Relaxed surfaces of RuIr2Zn9 (R-3m)

Miller indices refer to the conventional cell with roughly a = 5.4 Å, c = 19.6 Å. A slab's termination, or an adsorbate's site, needn't be the most stable one. Unless it was free, the lattice is the bulk crystal's, which may come from another functional.

A (0001) slab (4 Ir, 2 Ru and 18 Zn atoms, net moment 1.3 μB), relaxed in r2SCAN:
24
Lattice="5.3188 0 0 -2.6594 4.6062 0 0 0 25.6667" pbc="T T F"
Zn 2.659 0.01 7.165
Zn 1.338 2.298 7.165
Zn 3.98 2.298 7.165
Ir 0 0 7.54
Ru 0 3.071 9.418
Zn 1.334 0.77 9.545
Zn 3.985 0.77 9.545
Zn 2.659 3.066 9.545
Ir 2.659 1.535 11.595
Zn 0 1.584 11.767
Zn -1.288 3.814 11.767
Zn 1.288 3.814 11.767
Zn 1.372 0.792 13.9
Zn 3.947 0.792 13.9
Zn 2.659 3.022 13.9
Ir 0 3.071 14.072
Zn 0 1.54 16.122
Zn -1.326 3.836 16.122
Zn 1.326 3.836 16.122
Ru 2.659 1.535 16.248
Ir 0 0 18.127
Zn -1.321 2.308 18.501
Zn 1.321 2.308 18.501
Zn 0 4.596 18.501

A (02-21) slab (10 Ir, 5 Ru and 45 Zn atoms), relaxed in r2SCAN:
60
Lattice="5.3188 0 0 -2.6594 13.4297 0 0 0 24.6731" pbc="T T F"
Zn -0.001 2.301 7.358
Zn -1.413 9.042 7.449
Zn 1.412 9.041 7.449
Zn 1.413 4.467 7.461
Zn 3.904 4.468 7.462
Zn 0 6.609 7.519
Zn 1.321 0.02 7.667
Zn 3.997 0.02 7.668
Ir 2.659 2.241 7.772
Ru 2.659 6.719 7.922
Zn -0.001 11.13 8.012
Ir 2.659 11.251 8.248
Ir 0 8.258 9.53
Zn 2.659 8.586 9.644
Zn 1.342 1.88 9.802
Zn 3.977 1.881 9.802
Zn 1.317 6.11 9.992
Zn 4.002 6.11 9.992
Ru 0 12.929 10.01
Zn 2.659 12.992 10.052
Zn -1.259 10.612 10.37
Zn 1.258 10.613 10.369
Zn 0 3.9 10.626
Ir 2.659 4.034 10.649
Zn -1.282 8.272 11.825
Zn 1.282 8.273 11.826
Ir 0 1.34 11.938
Zn 2.659 1.509 11.952
Ru 0 5.925 12.337
Zn 2.659 5.925 12.337
Zn -1.33 12.64 12.337
Zn 1.33 12.64 12.337
Zn 2.66 10.341 12.722
Ir 0 10.51 12.736
Zn 1.282 3.578 12.848
Zn 4.037 3.577 12.848
Ir 2.659 7.815 14.024
Zn 0 7.95 14.048
Zn 1.259 1.238 14.303
Zn 4.061 1.237 14.304
Zn 0 12.287 14.621
Zn 1.317 5.74 14.681
Zn 4.002 5.74 14.681
Ru 2.66 12.35 14.663
Zn -1.342 9.97 14.871
Zn 1.341 9.969 14.872
Zn 2.66 3.263 15.029
Ir 0 3.592 15.143
Ir 2.66 0.599 16.425
Zn 0.001 0.72 16.661
Ru 2.66 5.131 16.752
Ir 2.66 9.609 16.902
Zn -1.321 11.83 17.006
Zn 1.322 11.83 17.005
Zn 1.413 2.808 17.224
Zn 3.906 2.809 17.224
Zn 0 5.241 17.154
Zn -1.413 7.383 17.212
Zn 1.414 7.382 17.211
Zn 0.001 9.548 17.316
